Relaxed structures from a DFT study of these cases:
- tricarbonyl(trimethylenemethane)ruthenium adsorbed on a full inhibitor layer of ethanol (bound by EtOH → C2H5O* + ½ H2; 4.7 per nm²) on bare Cu(111)
- the reaction Ru(tmm)(CO)3 → Ru(tmm)(CO)2* + CO* (Ru(tmm)(CO)3 = tricarbonyl(trimethylenemethane)ruthenium) at a full inhibitor layer of ethanol (bound by EtOH → C2H5O* + ½ H2; 4.7 per nm²) on bare Cu(111)
- tricarbonyl(trimethylenemethane)ruthenium adsorbed on a full inhibitor layer of ethanol (bound by EtOH → C2H5O* + ½ H2; 4.7 per nm²), less one molecule per cell, on bare Cu(111)
- the reaction Ru(tmm)(CO)3 → Ru(tmm)(CO)2* + CO* (Ru(tmm)(CO)3 = tricarbonyl(trimethylenemethane)ruthenium) at a full inhibitor layer of ethanol (bound by EtOH → C2H5O* + ½ H2; 4.7 per nm²), less one molecule per cell, on bare Cu(111)

They can include metastable forms and reference structures, such as a clean host or a free molecule. Learned potentials proposed many of the starting structures, and made any amorphous part.

A slab (C19Cu108H36O9Ru), relaxed in r2SCAN+rVV10 with the first 54 atoms held:
173
Lattice="13.0813 0 0 -6.5407 11.3288 0 0 0 27.5" pbc="T T F"
Cu 2.907 0 6
Cu 7.267 0 6
Cu 11.628 0 6
Cu 0.727 1.259 6
Cu 5.087 1.259 6
Cu 9.448 1.259 6
Cu -1.454 2.518 6
Cu 2.907 2.518 6
Cu 7.267 2.518 6
Cu 0.727 3.776 6
Cu 5.087 3.776 6
Cu 9.448 3.776 6
Cu -1.454 5.035 6
Cu 2.907 5.035 6
Cu 7.267 5.035 6
Cu -3.634 6.294 6
Cu 0.727 6.294 6
Cu 5.087 6.294 6
Cu -1.454 7.553 6
Cu 2.907 7.553 6
Cu 7.267 7.553 6
Cu -3.634 8.811 6
Cu 0.727 8.811 6
Cu 5.087 8.811 6
Cu -5.814 10.07 6
Cu -1.453 10.07 6
Cu 2.907 10.07 6
Cu 1.454 0 8.055
Cu 5.814 0 8.055
Cu 10.174 0 8.055
Cu -0.727 1.259 8.055
Cu 3.634 1.259 8.055
Cu 7.994 1.259 8.055
Cu 1.454 2.518 8.055
Cu 5.814 2.518 8.055
Cu 10.174 2.518 8.055
Cu -0.727 3.776 8.055
Cu 3.634 3.776 8.055
Cu 7.994 3.776 8.055
Cu -2.907 5.035 8.055
Cu 1.454 5.035 8.055
Cu 5.814 5.035 8.055
Cu -0.727 6.294 8.055
Cu 3.634 6.294 8.055
Cu 7.994 6.294 8.055
Cu -2.907 7.553 8.055
Cu 1.454 7.553 8.055
Cu 5.814 7.553 8.055
Cu -5.087 8.811 8.055
Cu -0.727 8.811 8.055
Cu 3.634 8.811 8.055
Cu -2.907 10.07 8.055
Cu 1.454 10.07 8.055
Cu 5.814 10.07 8.055
Cu 2.184 1.229 10.103
Cu 6.525 1.219 10.11
Cu 10.909 1.239 10.143
Cu -0.021 2.528 10.125
Cu 4.362 2.506 10.081
Cu 8.722 2.506 10.09
Cu 2.167 3.748 10.09
Cu 6.513 3.782 10.119
Cu 10.886 3.755 10.083
Cu 0.002 5.023 10.111
Cu 4.345 5.018 10.125
Cu 8.713 5.013 10.109
Cu -2.196 6.27 10.088
Cu 2.176 6.292 10.085
Cu 6.535 6.279 10.11
Cu 0.035 7.548 10.125
Cu 4.364 7.55 10.125
Cu 8.717 7.541 10.1
Cu -2.171 8.81 10.068
Cu 2.169 8.819 10.083
Cu 6.531 8.779 10.125
Cu -4.382 10.064 10.093
Cu 4.348 10.059 10.114
Cu -2.181 11.307 10.131
Cu 2.158 11.313 10.091
Cu 6.518 11.304 10.071
Cu -0.019 10.052 10.15
Cu -1.441 7.52 12.046
Cu 0.72 1.245 12.068
Cu 5.096 1.24 12.132
Cu 9.415 1.211 12.112
Cu 2.885 2.475 12.101
Cu 7.275 2.496 12.057
Cu -1.462 5.036 12.085
Cu 2.875 5.046 12.083
Cu -3.576 6.296 12.132
Cu 2.874 7.599 12.089
Cu 7.267 7.566 12.15
Cu -3.615 8.791 12.058
Cu -5.779 10.059 12.099
Cu 2.895 10.075 12.144
Cu 11.596 0.039 12.174
Cu 11.643 2.474 12.211
Cu 0.732 3.687 12.188
Cu 9.404 3.71 12.157
Cu 5.084 3.784 12.199
Cu 7.253 4.951 12.163
Cu 0.702 6.322 12.17
Cu 5.039 6.293 12.158
Cu 0.718 8.796 12.237
Cu 5.055 8.773 12.195
Cu -1.415 10.033 12.208
Cu -3.678 11.321 12.173
Cu 0.718 11.32 12.23
O -2.15 3.833 13.541
O 8.059 6.242 13.518
O 5.909 10.134 13.515
O 4.252 2.442 13.578
O 1.399 5.029 13.563
O -2.91 10 13.604
C 5.154 6.123 13.962
H 6.779 1.36 14.142
Ru 1.603 10.008 14.445
H 9.231 1.428 14.475
C 0.392 8.56 14.55
H 0.276 1.067 14.631
H -2.772 8.192 14.584
H -0.698 4.648 14.727
H 3.063 4.636 14.701
H -4.327 9.016 14.744
C -3.239 9.176 14.728
H -4.959 11.209 14.676
C 6.749 0.469 14.768
H 8.742 4.021 14.832
C -1.721 4.284 14.83
C 2.135 5.209 14.78
C 3.757 2.102 14.877
C 8.199 6.099 14.932
H 2.41 6.266 14.859
C 3.074 8.963 14.932
C 6.144 10.368 14.9
H 3.758 1.01 14.96
H 2.709 2.423 14.95
O -0.291 7.718 14.972
C 0.615 0.142 15.113
H 5.754 0.161 15.061
H 7.021 4.298 15.108
H -2.339 5.139 15.124
O 5.212 6.01 15.099
C 9.127 0.615 15.188
H 9.19 6.464 15.225
C 8.022 4.656 15.353
H 7.46 6.739 15.426
H 6.485 9.431 15.358
H 5.194 10.632 15.371
H -1.224 2.319 15.548
O 3.931 8.407 15.468
C 7.83 0.311 15.7
H 9.991 0.433 15.815
H 5.61 2.406 15.946
C -1.792 3.194 15.873
H 1.053 3.745 15.945
C 4.568 2.72 15.994
H 4.536 3.809 15.959
C 1.395 4.779 16.027
C -2.781 9.751 16.049
H 10.262 2.884 16.063
H -1.699 9.877 16.056
H 0.756 0.342 16.18
H 0.539 5.422 16.23
H -3.252 10.712 16.26
H 8.175 4.547 16.43
C 1.217 10.516 16.569
H -1.363 3.551 16.813
H 2.08 4.844 16.877
H -3.041 9.059 16.855
H 0.251 10.179 16.923
H 4.161 2.401 16.959
H 2.061 10.296 17.213

A slab (C12Cu108H30O6), relaxed in r2SCAN+rVV10 with the first 54 atoms held:
156
Lattice="13.0813 0 0 -6.5407 11.3288 0 0 0 25" pbc="T T F"
Cu 2.907 0 6
Cu 7.267 0 6
Cu 11.628 0 6
Cu 0.727 1.259 6
Cu 5.087 1.259 6
Cu 9.448 1.259 6
Cu -1.454 2.518 6
Cu 2.907 2.518 6
Cu 7.267 2.518 6
Cu 0.727 3.776 6
Cu 5.087 3.776 6
Cu 9.448 3.776 6
Cu -1.454 5.035 6
Cu 2.907 5.035 6
Cu 7.267 5.035 6
Cu -3.634 6.294 6
Cu 0.727 6.294 6
Cu 5.087 6.294 6
Cu -1.454 7.553 6
Cu 2.907 7.553 6
Cu 7.267 7.553 6
Cu -3.634 8.811 6
Cu 0.727 8.811 6
Cu 5.087 8.811 6
Cu -5.814 10.07 6
Cu -1.453 10.07 6
Cu 2.907 10.07 6
Cu 1.454 0 8.056
Cu 5.814 0 8.056
Cu 10.174 0 8.056
Cu -0.727 1.259 8.056
Cu 3.634 1.259 8.056
Cu 7.994 1.259 8.056
Cu 1.454 2.518 8.056
Cu 5.814 2.518 8.056
Cu 10.174 2.518 8.056
Cu -0.727 3.776 8.056
Cu 3.634 3.776 8.056
Cu 7.994 3.776 8.056
Cu -2.907 5.035 8.056
Cu 1.454 5.035 8.056
Cu 5.814 5.035 8.056
Cu -0.727 6.294 8.056
Cu 3.634 6.294 8.056
Cu 7.994 6.294 8.056
Cu -2.907 7.553 8.056
Cu 1.454 7.553 8.056
Cu 5.814 7.553 8.056
Cu -5.087 8.811 8.056
Cu -0.727 8.811 8.056
Cu 3.634 8.811 8.056
Cu -2.907 10.07 8.056
Cu 1.454 10.07 8.056
Cu 5.814 10.07 8.056
Cu 2.175 1.236 10.104
Cu 6.518 1.239 10.094
Cu 10.909 1.248 10.125
Cu -0.023 2.531 10.13
Cu 4.356 2.5 10.099
Cu 8.716 2.517 10.078
Cu 2.166 3.76 10.106
Cu 6.524 3.778 10.14
Cu 10.893 3.775 10.102
Cu -0.009 5.021 10.136
Cu 4.349 5 10.111
Cu 8.71 5.023 10.119
Cu -2.188 6.271 10.12
Cu 2.17 6.273 10.081
Cu 6.549 6.277 10.082
Cu -4.358 7.55 10.106
Cu 0.018 7.529 10.098
Cu 4.365 7.552 10.102
Cu -2.184 8.808 10.08
Cu 2.179 8.8 10.072
Cu 6.53 8.79 10.126
Cu -4.38 10.065 10.117
Cu -0.024 10.052 10.104
Cu 4.358 10.058 10.102
Cu -2.189 11.315 10.128
Cu 2.174 11.314 10.066
Cu 6.521 11.306 10.079
Cu 0.694 1.249 12.082
Cu 9.403 1.207 12.092
Cu 2.848 2.482 12.112
Cu 7.275 2.475 12.099
Cu 9.387 3.724 12.122
Cu 2.969 5.068 12.111
Cu -3.556 6.314 12.147
Cu 5.073 6.282 12.09
Cu -1.411 7.543 12.086
Cu 2.896 7.573 12.096
Cu 7.236 7.558 12.112
Cu -3.624 8.781 12.107
Cu 0.749 8.807 12.122
Cu -5.794 10.067 12.137
Cu 2.861 10.057 12.104
Cu 0.742 11.309 12.122
Cu 2.85 0.023 12.174
Cu 11.564 0.029 12.157
Cu 5.144 1.229 12.161
Cu 11.622 2.475 12.194
Cu 0.705 3.706 12.2
Cu 5.095 3.787 12.22
Cu 7.224 4.964 12.201
Cu -1.45 5.055 12.194
Cu 0.706 6.349 12.181
Cu 5.018 8.732 12.199
Cu -1.365 10.047 12.177
O 4.23 2.414 13.53
O 1.542 5.047 13.484
O 8.043 6.327 13.487
O -2.874 10.017 13.513
O 5.801 10.063 13.492
O 10.787 3.735 13.554
H 8.578 2.695 14.746
H 9.88 1.502 14.777
H -0.546 1.015 14.908
C 3.991 2.117 14.902
C 10.554 3.544 14.945
C 1.82 5.302 14.86
C 8.013 6.58 14.889
H -0.655 9.308 14.906
C -2.776 9.651 14.891
C 5.747 10.204 14.906
H 0.968 0.11 15.014
H 3.688 1.066 14.98
H 1.928 6.385 14.996
H -3.006 8.583 14.986
H 2.785 4.843 15.11
H 6.035 5.785 15.142
H 7.737 7.63 15.052
C 9.541 2.452 15.207
H 4.693 10.232 15.21
C -0.074 0.131 15.349
H 6.086 1.856 15.311
H 3.147 2.723 15.254
H 9.024 6.442 15.293
H -1.114 10.969 15.292
H -1.577 3.292 15.426
H 10.208 4.495 15.372
H 7.337 4.618 15.419
H 6.202 9.316 15.362
C -1.391 9.922 15.433
H -0.234 5.218 15.466
H -3.538 10.205 15.453
H 0.626 3.673 15.582
C 7.034 5.656 15.57
C 5.226 2.388 15.729
H 5.454 3.454 15.73
C 0.717 4.752 15.73
H 9.39 2.314 16.281
H -0.093 0.228 16.438
H -1.344 9.686 16.5
H 6.986 5.854 16.644
H 5.083 2.06 16.762
H 0.921 4.946 16.786

A slab (C19Cu108H36O9Ru), relaxed in r2SCAN+rVV10 with the first 54 atoms held:
173
Lattice="13.0813 0 0 -6.5407 11.3288 0 0 0 27.5" pbc="T T F"
Cu 2.907 0 6
Cu 7.267 0 6
Cu 11.628 0 6
Cu 0.727 1.259 6
Cu 5.087 1.259 6
Cu 9.448 1.259 6
Cu -1.454 2.518 6
Cu 2.907 2.518 6
Cu 7.267 2.518 6
Cu 0.727 3.776 6
Cu 5.087 3.776 6
Cu 9.448 3.776 6
Cu -1.454 5.035 6
Cu 2.907 5.035 6
Cu 7.267 5.035 6
Cu -3.634 6.294 6
Cu 0.727 6.294 6
Cu 5.087 6.294 6
Cu -1.454 7.553 6
Cu 2.907 7.553 6
Cu 7.267 7.553 6
Cu -3.634 8.811 6
Cu 0.727 8.811 6
Cu 5.087 8.811 6
Cu -5.814 10.07 6
Cu -1.453 10.07 6
Cu 2.907 10.07 6
Cu 1.454 0 8.055
Cu 5.814 0 8.055
Cu 10.174 0 8.055
Cu -0.727 1.259 8.055
Cu 3.634 1.259 8.055
Cu 7.994 1.259 8.055
Cu 1.454 2.518 8.055
Cu 5.814 2.518 8.055
Cu 10.174 2.518 8.055
Cu -0.727 3.776 8.055
Cu 3.634 3.776 8.055
Cu 7.994 3.776 8.055
Cu -2.907 5.035 8.055
Cu 1.454 5.035 8.055
Cu 5.814 5.035 8.055
Cu -0.727 6.294 8.055
Cu 3.634 6.294 8.055
Cu 7.994 6.294 8.055
Cu -2.907 7.553 8.055
Cu 1.454 7.553 8.055
Cu 5.814 7.553 8.055
Cu -5.087 8.811 8.055
Cu -0.727 8.811 8.055
Cu 3.634 8.811 8.055
Cu -2.907 10.07 8.055
Cu 1.454 10.07 8.055
Cu 5.814 10.07 8.055
Cu 6.518 1.243 10.104
Cu 10.897 1.24 10.117
Cu 2.162 1.256 10.093
Cu -0.008 2.51 10.135
Cu 4.364 2.473 10.114
Cu 8.725 2.5 10.093
Cu 2.185 3.765 10.088
Cu 6.525 3.751 10.082
Cu 10.891 3.754 10.084
Cu 0.003 5.03 10.072
Cu 4.358 5.024 10.132
Cu 8.747 5.023 10.132
Cu -2.187 6.319 10.103
Cu 2.17 6.275 10.085
Cu 6.528 6.279 10.078
Cu 4.342 7.538 10.111
Cu 8.695 7.524 10.102
Cu -2.178 8.807 10.088
Cu 2.161 8.825 10.109
Cu 6.532 8.795 10.107
Cu -4.37 10.046 10.094
Cu 0.011 10.046 10.112
Cu 4.345 10.054 10.113
Cu -2.17 11.324 10.113
Cu 2.186 11.324 10.123
Cu 6.517 11.313 10.089
Cu -0.005 7.554 10.175
Cu -1.474 5.039 12.03
Cu 7.297 0.022 12.124
Cu 0.725 1.267 12.145
Cu -1.407 2.533 12.138
Cu 2.861 2.477 12.101
Cu 7.269 2.497 12.094
Cu 0.704 3.745 12.13
Cu 5.142 3.765 12.138
Cu 2.96 5.032 12.127
Cu 7.269 4.985 12.076
Cu 0.67 6.302 12.14
Cu 7.256 7.518 12.132
Cu 2.822 7.558 12.084
Cu -3.668 8.813 12.072
Cu 5.059 8.817 12.106
Cu -1.454 10.045 12.13
Cu 7.283 10.028 12.121
Cu -3.648 11.311 12.062
Cu 9.408 1.246 12.17
Cu 9.414 3.799 12.192
Cu 5.074 6.226 12.165
Cu 9.398 6.231 12.189
Cu -1.419 7.561 12.23
Cu 2.905 10.092 12.212
Cu 5.053 11.308 12.166
Cu 0.71 8.844 12.349
Cu 5.173 1.198 12.352
O 10.256 2.487 13.532
O 4.222 2.656 13.519
O 1.489 5.003 13.494
O -3.041 7.58 13.519
O 5.844 7.399 13.59
O -6.398 11.287 13.553
C 4.001 10.04 14.016
C -2.115 10.891 14.024
H 3.213 7.452 14.052
C 2.372 8.161 14.057
H 4.83 9.33 14.085
O -3.248 11.109 14.308
C 2.727 9.506 14.395
Ru -0.276 10.553 14.392
H 4.245 10.996 14.466
H -0.842 4.495 14.608
H 1.498 7.755 14.555
H 5.758 4.475 14.735
H -4.542 8.239 14.748
H -0.523 6.223 14.751
C -3.528 7.833 14.836
H 1.673 1.702 14.883
C 4.234 2.98 14.905
C 1.219 4.972 14.891
C 0.363 0.01 14.959
H 8.177 1.953 15.04
C 10.242 2.483 14.955
H 6.356 2.849 15.038
C 6.154 7.208 14.969
H -0.034 2.118 15.113
H 3.437 3.703 15.098
C -0.242 5.242 15.138
H 9.026 5.78 15.148
H 6.885 6.395 15.051
H 8.482 3.686 15.152
C 1.843 10.345 15.197
H -5.388 10.629 15.222
H 8.811 0.004 15.343
H 10.643 1.525 15.312
H 10.911 3.269 15.321
C 5.571 3.555 15.294
H 1.488 3.988 15.285
H 6.635 8.119 15.347
H -2.914 8.609 15.298
C 0.75 1.407 15.387
H 1.847 5.718 15.393
H 4.366 6.073 15.412
C -0.489 9.003 15.412
H 4.011 2.073 15.48
C 8.844 2.705 15.465
H 5.99 11.02 15.478
C -3.526 6.578 15.675
C 4.946 6.9 15.831
C 6.223 0.387 15.873
H -2.509 6.245 15.875
H 4.291 7.765 15.939
H -0.481 5.206 16.203
O -0.589 8.175 16.212
H 1.695 9.875 16.172
H 5.622 3.766 16.365
H 0.908 1.459 16.468
H 8.796 2.642 16.555
H 9.057 6.755 16.632
H 5.281 6.602 16.828
O 6.166 0.932 16.886
